Relaxed surfaces of In2TiS5 (C2/m)

Miller indices refer to the conventional cell with roughly a = 6.3 Å, b = 18.3 Å, c = 6.2 Å, beta = 109.6°. A slab's termination, or an adsorbate's site, needn't be the most stable one. Unless it was free, the lattice is the bulk crystal's, which may come from another functional.

A (11-2) slab (16 In, 40 S and 8 Ti atoms), relaxed in r2SCAN+rVV10 with the first 24 atoms held:
64
Lattice="9.6604 0 0 -3.3584 11.5187 0 0 0 27.4058" pbc="T T F"
In 4.128 5.605 11.46
S 2.648 3.394 11.731
In 7.535 0.35 11.776
S -0.597 8.824 11.821
In 7.583 6.613 12.092
S 2.736 9.676 12.331
S 6.167 4.496 12.644
Ti 1.138 7.55 12.681
S 0.154 5.483 13.042
S 6.274 10.707 12.978
In 4.832 8.627 13.357
S 3.209 0.253 13.671
S 3.391 6.547 13.735
Ti -1.134 9.704 14.032
S 6.856 1.239 14.069
S 6.929 7.579 14.382
In 2.081 10.642 14.621
In 5.488 5.386 14.937
S 0.602 8.43 14.892
S 0.715 2.342 14.982
In 8.895 0.13 15.253
S 4.048 3.193 15.491
Ti 2.45 1.068 15.841
S 4.121 9.532 15.804
S 3.805 1.623 7.338
S -1.896 9.712 7.511
S 7.688 2.398 7.661
Ti -0.24 11.157 8.231
In 6.247 0.515 8.543
S 1.59 9.927 8.527
S 1.388 3.795 8.644
S 4.68 4.653 9.085
In -0.017 1.606 9.192
Ti 3.286 2.741 9.446
In -2.055 8.293 9.439
S 5.005 10.982 9.588
S -1.28 5.869 9.71
In 6.884 3.666 9.79
S 2.226 0.565 10.126
S 1.935 6.759 10.527
S 5.476 1.664 10.639
Ti 0.926 4.663 10.909
S 5.601 7.809 10.861
S -0.789 2.852 11.241
S 7.584 4.257 16.08
S -1.868 10.477 16.177
S 1.171 5.163 16.632
In 6.11 2.265 16.71
S 4.766 0.084 16.942
Ti 0.166 3.152 17.309
S 4.829 6.281 17.298
S 8.251 1.081 17.539
In 3.414 4.146 17.893
In 3.375 10.474 18.043
S 2.029 1.903 18.053
S 1.415 8.231 18.155
In 6.945 5.112 18.4
Ti 0.619 6.138 18.686
S 5.501 3.174 19.045
S -1.466 7.035 19.134
In 3.521 7.433 19.2
S -0.388 3.898 19.339
S 4.469 9.505 19.941
S 2.501 5.387 20.068

A (131) slab (16 In, 40 S and 8 Ti atoms), relaxed in r2SCAN+rVV10 with the first 26 atoms held:
64
Lattice="10.5126 0 0 2.8449 10.659 0 0 0 27.9914" pbc="T T F"
S 2.254 3.813 11.748
In 4.823 3.732 11.799
S 7.391 3.725 11.895
In 2.122 1.222 12.427
S 4.674 1.212 12.444
In 7.379 1.222 12.427
S 10.084 1.233 12.409
S 10.211 9.379 12.958
S 4.835 9.291 13.105
In 12.78 9.372 13.054
Ti 4.823 6.646 13.551
S 7.259 6.738 13.627
S 2.386 6.756 13.597
S 4.942 4.479 14.365
S 9.815 4.461 14.394
Ti 7.379 4.571 14.44
In 9.935 1.845 14.937
S 7.366 1.926 14.887
S 1.99 1.838 15.033
S 7.528 10.005 15.547
In 4.823 9.994 15.565
In 10.079 9.994 15.565
S 12.63 9.983 15.583
S 4.81 7.491 16.097
S 9.947 7.403 16.243
In 7.379 7.485 16.192
S 7.126 9.916 7.555
S 7.54 5.837 8.32
S 10.184 8.278 8.264
S 9.819 3.242 8.498
Ti 7.891 8.122 8.57
S 2.104 5.458 8.773
In 10.074 5.739 8.831
S 5.042 3.099 9.164
In 1.71 3.092 9.43
In 7.497 3.265 9.385
In 4.758 0.58 9.755
S 2.152 0.723 9.867
S 7.374 0.522 9.983
S 12.691 8.563 10.476
Ti 10.291 8.583 10.634
S 7.857 8.633 10.757
S 4.705 6.312 11.254
Ti 2.24 6.374 11.261
S 10.322 6.341 11.358
S 1.879 4.876 16.634
Ti 9.961 4.843 16.731
S 7.496 4.904 16.737
S 4.345 2.584 17.234
Ti 1.911 2.634 17.358
S 10.023 2.653 17.515
S 1.982 0.035 18.009
S 10.05 10.493 18.125
In 7.444 10.636 18.237
In 4.704 7.951 18.607
In 10.491 8.125 18.561
S 7.16 8.118 18.827
In 2.127 5.478 19.161
S 10.097 5.758 19.219
Ti 4.311 3.094 19.422
S 2.382 7.975 19.494
S 2.018 2.939 19.728
S 4.662 5.379 19.672
S 5.076 1.301 20.437

A (11-2) slab (16 In, 40 S and 8 Ti atoms), relaxed in r2SCAN+rVV10 with the first 28 atoms held:
64
Lattice="9.6604 0 0 -3.3584 11.5187 0 0 0 28.5623" pbc="T T F"
S 2.2 0.446 11.731
S -1.34 5.671 11.667
In 6.879 3.591 12.046
S 5.438 1.511 12.424
S 1.897 6.735 12.36
Ti 0.913 4.668 12.721
S 5.544 7.722 12.758
S -0.685 2.542 13.071
In 4.128 5.605 13.31
In 7.535 0.35 13.626
S 2.648 3.394 13.581
S -0.597 8.824 13.671
In 7.583 6.613 13.942
S 2.736 9.676 14.18
S 6.167 4.496 14.493
Ti 1.138 7.55 14.53
S 6.274 10.707 14.827
S 0.154 5.483 14.892
In 4.832 8.627 15.206
S 3.209 0.253 15.52
S 3.391 6.547 15.585
S 6.856 1.239 15.918
Ti -1.134 9.704 15.882
S 6.929 7.579 16.232
In 2.081 10.642 16.47
S 0.602 8.43 16.741
S 0.715 2.342 16.831
In 5.488 5.386 16.786
S 0.053 9.827 7.767
S 3.524 10.731 7.946
S 0.863 0.461 8.551
Ti 1.943 9.255 8.826
In 5.694 10.062 8.947
S 2.755 7.167 9.046
S 6.75 7.939 9.056
S 4.01 1.768 9.184
Ti -0.403 11.333 9.52
S 7.572 2.725 9.641
In 6.27 0.647 10.102
In 4.898 7.006 10.264
S 1.462 3.803 10.514
In -0.065 1.656 10.703
S 1.305 10.086 10.813
S 4.729 4.6 11.017
S 4.912 10.962 11.312
Ti 3.167 2.523 11.431
In 8.855 0.109 17.085
S 3.99 3.233 17.283
Ti 2.554 0.958 17.699
S 4.117 9.54 17.651
S 7.638 4.128 17.785
S -1.919 10.518 18.068
In 6.071 2.14 18.408
S 4.625 0.085 18.747
Ti 0.111 2.854 18.964
S 4.921 6.284 19.188
S 0.895 5.209 19.256
S 8.237 1.135 19.482
In 3.44 4.137 19.55
S 1.974 1.949 19.949
In 6.891 4.931 19.994
In 3.39 10.111 20.213
S 5.413 3.121 20.841
S -0.308 4.599 20.847

A (111) slab (12 In, 30 S and 6 Ti atoms), relaxed in r2SCAN+rVV10 with the first 22 atoms held:
48
Lattice="9.6604 0 0 2.7814 10.138 0 0 0 27.5396" pbc="T T F"
S 6.252 1.248 11.523
In 8.379 8.902 11.615
S 7.642 6.441 11.691
S 0.129 0.277 12.258
In 11.834 7.954 12.334
S 1.519 5.47 12.426
S 4.852 4.692 13.042
Ti 5.389 7.072 13.002
S 6.148 9.39 13.008
S 8.372 3.449 13.75
In 7.693 0.989 13.77
In 9.083 6.058 13.77
S 9.795 8.668 13.79
S 2.358 2.726 14.531
Ti 3.117 5.045 14.538
S 3.654 7.424 14.498
S 6.987 6.646 15.114
In 6.332 4.163 15.206
S 5.596 1.702 15.281
S 10.525 5.676 15.849
In 9.788 3.215 15.924
S 9.133 0.731 16.017
S 3.758 2.601 7.701
S 6.747 1.224 8.196
S 0.803 0.061 8.925
In 1.724 2.376 8.987
S 9.321 3.668 9.165
Ti 4.805 1.392 9.311
S 6.822 9.316 9.414
In 8.327 0.739 10.044
S 10.389 8.082 10.096
In 9.717 5.7 10.361
Ti 5.11 9.896 10.945
S 4.387 7.447 10.976
S 3.088 1.969 11.1
S 2.637 0.009 16.44
Ti 3.396 2.221 16.595
S 4.12 4.67 16.564
In 8.45 6.416 17.178
S 7.778 4.035 17.444
In 7.059 1.24 17.495
S 1.684 2.801 18.125
Ti 0.92 0.587 18.229
S 8.846 8.448 18.375
S 4.922 1.918 18.614
In 6.782 9.741 18.553
S 8.639 0.755 19.344
S 4.748 9.516 19.839

A (10-1) slab (16 In, 40 S and 8 Ti atoms), relaxed in r2SCAN+rVV10 with the first 16 atoms held:
64
Lattice="7.3299 0 0 0 18.2689 0 0 0 25.2044" pbc="T T F"
S 0.079 3.789 12.602
S 0.079 14.48 12.602
S 3.745 0 12.717
S 0.016 7.264 12.737
S 0.016 11.005 12.737
In 5.601 1.827 12.793
Ti 5.601 5.228 12.793
S 3.856 7.264 12.849
In 1.936 9.134 12.793
In 5.601 9.134 12.793
S 3.856 11.005 12.849
Ti 5.601 13.041 12.793
In 5.601 16.442 12.793
S 0.127 0 12.869
S 3.793 3.789 12.984
S 3.793 14.48 12.984
S 1.701 14.473 6.326
S 2.885 3.979 6.696
S 2.999 7.253 7
S 0.175 0.145 7.078
S 0.24 10.958 7.337
S 3.792 11.44 7.356
S 7.202 7.189 7.493
In 1.898 16.594 7.467
In 1.962 1.904 7.563
In 2.279 9.513 7.638
Ti 1.876 12.594 7.608
S 3.757 18.256 7.664
S 6.925 3.74 7.795
Ti 1.266 5.248 7.763
In 4.915 7.056 8.504
In 7.18 0.056 9.641
S 1.668 13.11 9.83
S 1.684 5.261 10.025
S 1.586 16.393 9.969
S 1.647 1.873 10.081
S 5.572 9.022 10.051
In 7.321 11.021 10.08
S 5.535 16.389 10.126
In 3.453 -0.001 10.197
S 5.463 1.851 10.198
Ti 7.05 3.746 10.209
In 0.265 7.378 10.199
S 1.969 9.232 10.18
S 5.326 5.31 10.339
S 5.569 12.873 10.305
Ti 7.119 14.569 10.386
S 5.83 5.263 15.12
S 5.893 12.815 15.16
In 0.453 0.484 15.308
Ti 3.97 3.907 15.293
S 1.807 9.172 15.321
Ti 4.336 14.417 15.34
In 3.656 7.408 15.373
In 3.737 10.856 15.362
In 3.7 0 15.509
S 5.609 1.753 15.528
S 5.497 16.44 15.483
S 2.357 2.161 15.677
S 5.474 9.09 15.651
S 2.431 12.966 16.013
S 2.583 5.403 16.249
S 1.778 16.95 16.235
S 3.515 13.976 17.444

A (151) slab (16 In, 40 S and 8 Ti atoms), relaxed in r2SCAN+rVV10 with the first 32 atoms held:
64
Lattice="10.5126 0 0 -2.2669 12.9328 0 0 0 22.8181" pbc="T T F"
Ti 5.112 7.551 9.937
S 2.675 7.647 10.008
S 7.548 7.622 10.032
S -0.012 10.346 10.024
In -0.289 2.557 10.116
S 7.655 2.649 10.086
S 5.124 10.225 10.145
In 2.556 10.317 10.116
In 0 12.903 10.116
S 2.705 12.918 10.101
In 5.256 12.903 10.116
S 7.808 12.889 10.13
S 2.279 2.528 10.207
S -0.408 5.227 10.224
S 5.231 5.251 10.2
Ti 7.668 5.322 10.295
Ti -0.289 4.959 12.523
S 2.148 5.03 12.618
S 7.787 5.054 12.594
S 5.099 7.754 12.611
S 2.254 0.056 12.673
S -0.277 7.633 12.732
In 7.668 7.724 12.702
In -0.144 10.311 12.702
S 2.407 10.296 12.717
In 5.112 10.311 12.702
S 7.817 10.326 12.688
In 2.556 12.898 12.703
S 4.704 2.635 12.81
S -0.17 2.659 12.786
S 5.124 12.868 12.794
Ti 2.267 2.73 12.882
S 4.841 2.873 6.772
S 8.466 10.493 6.852
S 2.611 5.463 7.071
S 2.357 10.068 7.336
S 7.712 0.126 7.435
S -0.003 2.54 7.4
S 2.433 0 7.588
In 7.249 2.541 7.632
In 2.501 2.632 7.644
S 7.614 5.009 7.61
In 5.085 5.267 7.575
S 0.066 7.738 7.593
In 8.054 12.876 7.566
S 4.978 7.869 7.663
Ti -0.001 9.972 7.681
Ti 2.404 7.699 7.778
Ti 4.975 2.582 15.041
Ti 7.38 0.309 15.137
S 2.401 2.412 15.156
S 7.313 2.543 15.225
In 2.293 5.014 15.243
S -0.236 5.272 15.208
In 4.878 7.65 15.174
In 0.13 7.74 15.186
S 4.945 10.281 15.23
In 7.571 10.338 15.252
S 7.382 7.742 15.418
S -0.334 10.155 15.383
S 5.021 0.213 15.482
S 4.767 4.819 15.747
S 2.538 7.408 16.046
S 7.158 12.722 15.966

A (001) slab (16 In, 40 S and 8 Ti atoms), relaxed in r2SCAN+rVV10 with the first 22 atoms held:
64
Lattice="9.6604 0 0 -4.0932 11.8917 0 0 0 26.9446" pbc="T T F"
In -0.079 0.229 12.003
In -2.125 6.175 12.003
S -0.758 2.202 13.472
S -2.804 8.148 13.472
S 6.094 4.612 13.638
S -0.028 5.83 13.638
S 4.048 10.558 13.638
S -2.075 11.776 13.638
S 5.256 1.154 13.659
S 2.761 3.62 13.659
S 3.209 7.1 13.659
S 0.715 9.566 13.659
In 7.486 0.702 15.064
In 1.281 1.891 15.064
Ti 4.497 2.998 15.064
In -1.47 4.27 15.064
Ti 2.225 5.541 15.064
In 5.44 6.648 15.064
In -0.765 7.837 15.064
Ti 2.45 8.944 15.064
In -3.516 10.215 15.064
Ti 0.178 11.487 15.064
S 0.005 0.006 7.304
S 1.922 10.953 7.517
S 3.474 1.514 7.568
S 6.741 2.471 7.637
S 4.046 4.928 7.65
S 1.389 7.332 7.617
S 4.783 8.248 7.568
S -1.208 9.508 7.559
S 0.778 3.761 7.654
In 8.982 1.949 8.734
Ti 5.223 0.995 8.945
Ti 3.215 7.006 8.919
Ti 0.849 9.492 8.876
In 4.159 10.425 8.855
In -2.067 11.6 8.852
Ti 2.835 3.521 8.951
In -2.778 8.162 8.995
In 6.043 4.223 9.285
In 0.252 5.586 9.302
S 7.526 0.527 10.388
S 1.32 1.719 10.388
S 5.548 6.451 10.353
S -0.685 7.643 10.395
S 2.641 8.771 10.36
S 0.165 11.184 10.36
S 4.531 2.644 10.532
S 2.418 5.29 10.529
S -3.473 10.11 10.516
S -1.421 4.145 10.59
S 3.503 1.433 16.466
S 6.711 2.722 16.48
S 0.648 3.96 16.48
S 3.964 4.924 16.468
S 1.462 7.392 16.468
S 4.704 8.648 16.508
S -1.415 9.866 16.508
S 1.919 10.868 16.466
S -0.126 0.365 16.67
S -2.181 6.337 16.71
In -2.879 8.363 18.059
In -0.838 2.435 18.156
S 6.668 8.689 20.331

A (021) slab (12 In, 30 S and 6 Ti atoms), relaxed in r2SCAN+rVV10 with the first 16 atoms held:
48
Lattice="6.2882 0 0 -0.8864 10.9964 0 0 0 29.1577" pbc="T T F"
S 2.877 8.109 12.436
In 4.031 5.697 12.51
S 4.988 3.293 12.816
S -0.267 9.402 13.302
S 1.893 4.939 13.719
Ti 0.886 7.425 13.668
In 2.902 2.475 14.036
S 3.91 0.011 14.353
Ti 4.031 8.522 14.404
S 5.184 6.545 14.77
S 0.816 1.657 15.256
S 2.04 7.837 15.636
In 0.886 10.249 15.561
S 3.91 3.119 16.436
In 4.917 0.771 16.579
S 5.037 9.419 16.722
S 0.206 6.819 7.223
S 5.981 0.246 7.502
S 2.911 1.528 8.207
In -0.41 8.942 8.157
S 3.567 8.346 8.856
In 5.235 5.773 8.999
Ti 3.244 10.584 9.017
S -0.099 3.356 9.223
Ti 1.033 0.89 9.406
S 3.096 4.997 10.036
S 1.052 9.874 10.023
In 4.049 2.634 10.461
S 5.223 0.293 10.827
S -0.126 6.514 11.284
In 0.852 4.167 11.526
S 1.874 1.843 11.603
S 0.695 4.76 17.465
In 1.782 2.42 17.596
S 1.8 10.975 17.913
S 3.885 6.06 18.103
Ti 5.07 4.157 18.706
S 5.908 1.673 18.825
S 1.077 7.682 18.967
Ti 1.975 5.386 19.575
S 3.023 3.312 19.803
In 0.039 10.794 19.822
In 5.169 6.982 20.075
S -0.156 4.714 20.709
S 4.665 9.216 20.863
In 2.228 8.648 20.976
S 2.887 6.308 21.569
S 1.432 10.765 21.791
